Relaxed structures: Fm-3m Pt(111) on R-3m Sr3V2O8(0001)

4 cells of Pt(111) on 1 of Sr3V2O8(0001), with [01-1] along [1-210]; the film is strained by +0.2% and +0.2% in the plane and −0.1% along its normal. The learned potential PET-MAD placed the film on the substrate, for up to three pairs of terminations. DFT then relaxed up to 6 Å on each side of the interface, with the rest of the substrate held and the rest of the film rigid, and the same atoms of each slab alone.

The interface (O24Pt24Sr9V6), relaxed in r2SCAN+rVV10:
63
Lattice="5.5787 0 0 -2.7894 4.8313 0 0 0 46.08" pbc="T T F"
Sr 5.482 0.011 6.93
O 2.416 0.122 7.172
O 4.235 2.178 7.36
O 1.511 2.726 7.56
V 2.739 1.606 7.943
O -2.598 4.674 9.21
Sr -0.165 3.414 9.348
O 2.885 1.289 9.616
V 5.573 0.002 10.888
O -0.07 1.635 11.383
O 1.397 3.991 11.42
O -1.423 4.078 11.555
Sr 2.789 1.61 12.028
Sr 0 3.221 13.448
O 1.395 0.806 14.046
O 4.183 0.806 14.046
O 2.789 3.22 14.046
V 0 0 14.631
O 0 3.221 15.858
Sr 2.789 1.61 16.094
O 0 0 16.33
V 0 3.221 17.557
O 2.789 0.001 18.142
O 1.395 2.415 18.142
O 4.183 2.415 18.142
Sr 0 0 18.739
Sr 2.789 1.61 20.16
O 1.266 4.117 20.58
O 0.177 1.586 20.799
O -1.52 3.859 20.755
V -0.014 3.224 21.265
O 3.298 1.572 22.695
Sr 2.54 4.708 22.749
O 0.219 3.455 22.918
V 2.702 1.584 24.313
O 1.125 0.975 24.443
O 2.663 3.195 24.815
Sr -0.072 3.088 25.206
O 3.771 0.729 25.398
Pt 3.727 0.769 27.703
Pt 0.918 0.789 27.864
Pt 2.311 3.19 27.855
Pt -0.512 3.214 28.019
Pt 2.266 1.619 30.127
Pt -0.544 1.595 30.155
Pt -1.942 4.046 30.186
Pt 0.879 4.059 30.151
Pt 4.989 0.044 32.407
Pt 2.204 0.05 32.397
Pt 0.806 2.46 32.393
Pt 3.593 2.455 32.399
Pt 0.78 0.864 34.636
Pt 3.569 0.864 34.636
Pt -0.615 3.28 34.636
Pt 2.174 3.28 34.636
Pt -0.615 1.671 36.88
Pt 2.174 1.671 36.88
Pt -2.01 4.086 36.88
Pt 0.78 4.086 36.88
Pt 2.171 0.063 39.163
Pt 4.961 0.063 39.163
Pt 0.777 2.479 39.163
Pt 3.566 2.479 39.163

The strained slab of Fm-3m Pt(111) alone (Pt24), relaxed in r2SCAN+rVV10:
24
Lattice="5.5787 0 0 -2.7894 4.8313 0 0 0 25.6" pbc="T T F"
Pt 1.002 0.75 7.16
Pt 3.791 0.75 7.16
Pt -0.393 3.166 7.16
Pt 2.396 3.166 7.16
Pt -0.408 1.561 9.446
Pt 2.382 1.561 9.446
Pt -1.802 3.977 9.446
Pt 0.987 3.977 9.446
Pt 0.946 2.389 11.688
Pt 3.736 2.389 11.688
Pt -0.448 4.804 11.688
Pt 2.341 4.804 11.688
Pt 0.939 0.783 13.921
Pt 3.728 0.783 13.921
Pt -0.456 3.198 13.921
Pt 2.334 3.198 13.921
Pt -0.456 1.589 16.165
Pt 2.334 1.589 16.165
Pt -1.85 4.005 16.165
Pt 0.939 4.005 16.165
Pt 0.936 2.397 18.449
Pt 3.725 2.397 18.449
Pt -0.459 4.813 18.449
Pt 2.331 4.813 18.449
